Relaxed surfaces of Pd3Ge2 (Cmcm)

Miller indices refer to the conventional cell with roughly a = 3.3 Å, b = 12.6 Å, c = 7.8 Å. A slab's termination, or an adsorbate's site, needn't be the most stable one. Unless it was free, the lattice is the bulk crystal's, which may come from another functional.

A (130) slab with C added as an adsorbate (1 C, 12 Ge and 18 Pd atoms), relaxed in RPBE with the first 18 atoms held:
31
Lattice="7.825 0 0 0 8.1068 0 0 0 21.5914" pbc="T T F"
Pd 5.869 2.985 6.323
Ge 1.956 7.753 6.633
Ge 0.114 4.178 6.846
Ge 3.798 4.178 6.846
Pd 0.454 1.61 7.027
Pd 3.458 1.61 7.027
Pd 4.306 6.812 7.049
Pd 7.431 6.812 7.049
Ge 5.869 0.678 7.306
Pd 1.956 5.527 7.918
Pd 5.869 4.897 8.516
Ge 1.956 1.526 9.139
Pd 0.463 3.57 9.427
Pd 3.449 3.57 9.427
Ge 0 6.197 9.546
Ge 3.912 6.197 9.546
Pd 4.376 0.717 9.665
Pd 7.362 0.717 9.665
Ge 5.869 2.805 10.057
Pd 1.956 7.475 10.398
Pd 5.868 6.878 11.129
Ge 1.955 3.7 11.721
Pd 4.359 3.005 12.186
Pd 7.377 3.003 12.185
Pd 0.521 5.832 12.248
Pd 3.389 5.832 12.247
Ge 4.421 0.527 12.339
Ge 7.319 0.523 12.34
C 1.954 7.255 12.427
Pd 1.958 1.187 12.583
Ge 5.868 4.907 12.746

A (130) slab (12 Ge and 18 Pd atoms), relaxed in RPBE with the first 18 atoms held:
30
Lattice="7.825 0 0 0 8.1068 0 0 0 21.5914" pbc="T T F"
Pd 5.869 2.985 6.323
Ge 1.956 7.753 6.633
Ge 0.114 4.178 6.846
Ge 3.798 4.178 6.846
Pd 0.454 1.61 7.027
Pd 3.458 1.61 7.027
Pd 4.306 6.812 7.049
Pd 7.431 6.812 7.049
Ge 5.869 0.678 7.306
Pd 1.956 5.527 7.918
Pd 5.869 4.897 8.516
Ge 1.956 1.526 9.139
Pd 0.463 3.57 9.427
Pd 3.449 3.57 9.427
Ge 0 6.197 9.546
Ge 3.912 6.197 9.546
Pd 4.376 0.717 9.665
Pd 7.362 0.717 9.665
Ge 5.869 2.76 9.955
Pd 1.956 7.5 10.582
Pd 5.869 6.857 11.178
Ge 1.956 3.599 11.788
Pd 0.397 5.576 12.045
Pd 3.515 5.576 12.045
Pd 4.363 2.674 12.066
Pd 7.374 2.674 12.066
Ge 4.023 0.101 12.252
Ge 7.714 0.101 12.252
Ge 5.869 4.634 12.467
Pd 1.956 1.299 12.792

A (130) slab (16 Ge and 24 Pd atoms), relaxed in RPBE:
40
Lattice="7.825 0 0 0 8.1068 0 0 0 24.2176" pbc="T T F"
Pd 5.869 2.932 7.458
Ge 1.956 7.658 7.917
Pd 0.454 1.552 8.184
Pd 3.459 1.552 8.184
Ge 0.11 4.115 8.152
Ge 3.802 4.115 8.152
Pd 4.317 6.75 8.371
Pd 7.421 6.75 8.371
Ge 5.869 0.648 8.5
Pd 1.956 5.497 9.277
Pd 5.869 4.716 9.71
Ge 1.956 1.493 10.265
Pd 0.44 3.469 10.729
Pd 3.472 3.469 10.729
Pd 4.389 0.618 10.791
Pd 7.348 0.618 10.791
Ge 4.005 6.058 10.869
Ge 7.733 6.058 10.869
Ge 5.869 2.659 11.331
Pd 1.956 7.476 11.686
Pd 5.869 6.983 12.532
Ge 1.956 3.693 12.887
Ge 0.092 0.294 13.348
Ge 3.82 0.294 13.348
Pd 0.477 5.734 13.426
Pd 3.436 5.734 13.426
Pd 4.353 2.883 13.489
Pd 7.385 2.883 13.489
Ge 5.869 4.859 13.952
Pd 1.956 1.636 14.508
Pd 5.869 0.855 14.941
Ge 1.956 5.704 15.718
Pd 0.404 7.709 15.846
Pd 3.508 7.709 15.846
Pd 4.366 4.8 16.034
Pd 7.371 4.8 16.034
Ge 4.023 2.237 16.066
Ge 7.715 2.237 16.066
Ge 5.869 6.801 16.301
Pd 1.956 3.42 16.76

A (130) slab with OH added as an adsorbate (16 Ge, 1 H, 1 O and 24 Pd atoms), relaxed in RPBE with the first 20 atoms held:
42
Lattice="7.825 0 0 0 8.1068 0 0 0 24.2176" pbc="T T F"
Pd 5.869 2.932 6.208
Ge 1.956 7.658 6.667
Pd 0.454 1.552 6.934
Pd 3.459 1.552 6.934
Ge 0.11 4.115 6.902
Ge 3.802 4.115 6.902
Pd 4.317 6.75 7.121
Pd 7.421 6.75 7.121
Ge 5.869 0.648 7.25
Pd 1.956 5.497 8.027
Pd 5.869 4.716 8.46
Ge 1.956 1.493 9.015
Pd 4.389 0.618 9.541
Pd 7.348 0.618 9.541
Pd 0.44 3.469 9.479
Pd 3.472 3.469 9.479
Ge 4.005 6.058 9.619
Ge 7.733 6.058 9.619
Ge 5.869 2.659 10.081
Pd 1.956 7.476 10.436
Pd 5.869 6.865 11.192
Ge 1.969 3.814 11.539
Ge 4.125 0.336 12.14
Ge 7.601 0.329 12.155
Pd 4.385 2.972 12.196
Pd 7.41 2.964 12.238
Pd 0.486 5.821 12.272
Pd 3.441 5.826 12.27
Pd 1.948 1.351 12.64
Ge 5.878 4.895 12.882
Pd 5.823 1.255 13.949
Pd 2.028 3.685 14.143
Ge 1.957 6.117 14.562
Pd 3.53 8.012 14.617
Pd 0.352 8.012 14.651
Ge 7.779 2.542 14.873
Pd 4.389 5.107 14.938
Pd 7.396 5.102 14.943
Ge 5.866 7.106 15.242
Ge 3.989 2.541 15.268
O 3.832 2.367 17.093
H 4.204 1.527 17.411

A (130) slab with O2H added as an adsorbate (16 Ge, 1 H, 2 O and 24 Pd atoms), relaxed in RPBE with the first 20 atoms held:
43
Lattice="7.825 0 0 0 8.1068 0 0 0 24.2176" pbc="T T F"
Pd 5.869 2.932 6.208
Ge 1.956 7.658 6.667
Pd 0.454 1.552 6.934
Pd 3.459 1.552 6.934
Ge 0.11 4.115 6.902
Ge 3.802 4.115 6.902
Pd 4.317 6.75 7.121
Pd 7.421 6.75 7.121
Ge 5.869 0.648 7.25
Pd 1.956 5.497 8.027
Pd 5.869 4.716 8.46
Ge 1.956 1.493 9.015
Pd 4.389 0.618 9.541
Pd 7.348 0.618 9.541
Pd 0.44 3.469 9.479
Pd 3.472 3.469 9.479
Ge 4.005 6.058 9.619
Ge 7.733 6.058 9.619
Ge 5.869 2.659 10.081
Pd 1.956 7.476 10.436
Pd 5.87 6.861 11.208
Ge 1.947 3.805 11.543
Ge 4.103 0.306 12.124
Ge 7.658 0.304 12.118
Pd 7.363 2.949 12.189
Pd 4.33 2.96 12.227
Pd 0.474 5.807 12.273
Pd 3.427 5.808 12.28
Pd 1.972 1.352 12.67
Ge 5.869 4.879 12.889
Pd 5.901 1.191 13.867
Pd 1.875 3.676 14.156
Ge 1.96 6.097 14.596
Pd 0.38 7.989 14.597
Pd 3.563 7.985 14.642
Ge 3.964 2.512 14.843
Pd 4.354 5.072 14.949
Pd 7.35 5.119 14.963
Ge 7.64 2.57 15.175
Ge 5.869 7.102 15.245
O 7.608 2.033 16.986
O 0.263 3.153 17.836
H 7.256 3.373 18.298

A (130) slab with O2H added as an adsorbate (16 Ge, 1 H, 2 O and 24 Pd atoms), relaxed in RPBE with the first 20 atoms held:
43
Lattice="7.825 0 0 0 8.1068 0 0 0 24.2176" pbc="T T F"
Pd 5.869 2.932 6.208
Ge 1.956 7.658 6.667
Pd 0.454 1.552 6.934
Pd 3.459 1.552 6.934
Ge 0.11 4.115 6.902
Ge 3.802 4.115 6.902
Pd 4.317 6.75 7.121
Pd 7.421 6.75 7.121
Ge 5.869 0.648 7.25
Pd 1.956 5.497 8.027
Pd 5.869 4.716 8.46
Ge 1.956 1.493 9.015
Pd 4.389 0.618 9.541
Pd 7.348 0.618 9.541
Pd 0.44 3.469 9.479
Pd 3.472 3.469 9.479
Ge 4.005 6.058 9.619
Ge 7.733 6.058 9.619
Ge 5.869 2.659 10.081
Pd 1.956 7.476 10.436
Pd 5.868 6.859 11.201
Ge 1.945 3.81 11.542
Ge 4.121 0.315 12.144
Ge 7.633 0.322 12.119
Pd 4.33 2.958 12.232
Pd 7.356 2.969 12.195
Pd 0.474 5.818 12.271
Pd 3.428 5.809 12.277
Pd 1.967 1.353 12.641
Ge 5.861 4.887 12.892
Pd 5.913 1.217 13.907
Pd 1.901 3.671 14.153
Ge 1.962 6.1 14.579
Pd 0.39 7.994 14.59
Pd 3.563 8 14.643
Ge 3.993 2.541 14.865
Pd 7.356 5.098 14.943
Pd 4.351 5.099 14.958
Ge 7.728 2.514 15.197
Ge 5.884 7.108 15.253
O 0.039 2.432 17.081
O 7.191 1.251 17.674
H 6.547 1.713 18.244
